Relaxed structures from a DFT study of the aqueous equilibrium [AuCl(H2O)] + Cl⁻ ⇌ [AuCl2]⁻ + H2O

They can include metastable forms and fragments. Learned potentials proposed many of the starting structures.

A dissolved species (1 Au and 2 Cl atoms, charge -1, singlet), relaxed in B3LYP-D4 in a continuum of water:
3
pbc="F F F"
Au -0.003 0.001 -0.001
Cl 1.046 0.17 -2.065
Cl -1.044 -0.171 2.066

A dissolved species with 12 outer waters (1 Au, 2 Cl, 24 H and 12 O atoms, charge -1, singlet), relaxed in B3LYP-D4 in a continuum of water:
39
pbc="F F F"
Au 2.833 -0.673 -0.015
Cl 2.667 -1.931 -1.965
Cl 2.91 0.664 1.885
O -0.814 -2.378 0.79
H -0.822 -1.696 0.083
H -1.765 -2.55 1.007
O -1.532 0.886 2.877
H -1.135 1.302 2.08
H -0.921 0.129 3.046
O 0.968 -4.252 -0.203
H 1.519 -3.67 -0.756
H 0.293 -3.642 0.176
O 0.371 3.561 -1.236
H 0.084 2.999 -1.987
H 1.35 3.441 -1.214
O -3.956 -0.162 2.244
H -3.073 0.246 2.454
H -4.311 0.366 1.513
O 0.292 -1.21 3.016
H -0.052 -1.656 2.202
H 1.103 -0.756 2.728
O 3.079 2.876 -1.172
H 3.151 2.344 -0.363
H 2.954 2.214 -1.898
O -0.499 -0.378 -1.188
H 0.364 -0.761 -1.421
H -0.292 0.314 -0.507
O -0.241 1.585 -3.15
H -0.495 0.841 -2.555
H -0.845 1.544 -3.907
O 2.516 1.183 -3.285
H 2.625 0.257 -3.008
H 1.54 1.311 -3.332
O -3.455 -2.718 1.433
H -3.581 -3.292 2.203
H -3.678 -1.805 1.751
O -0.05 1.617 0.635
H 0.836 1.458 1.011
H 0.061 2.393 0.027
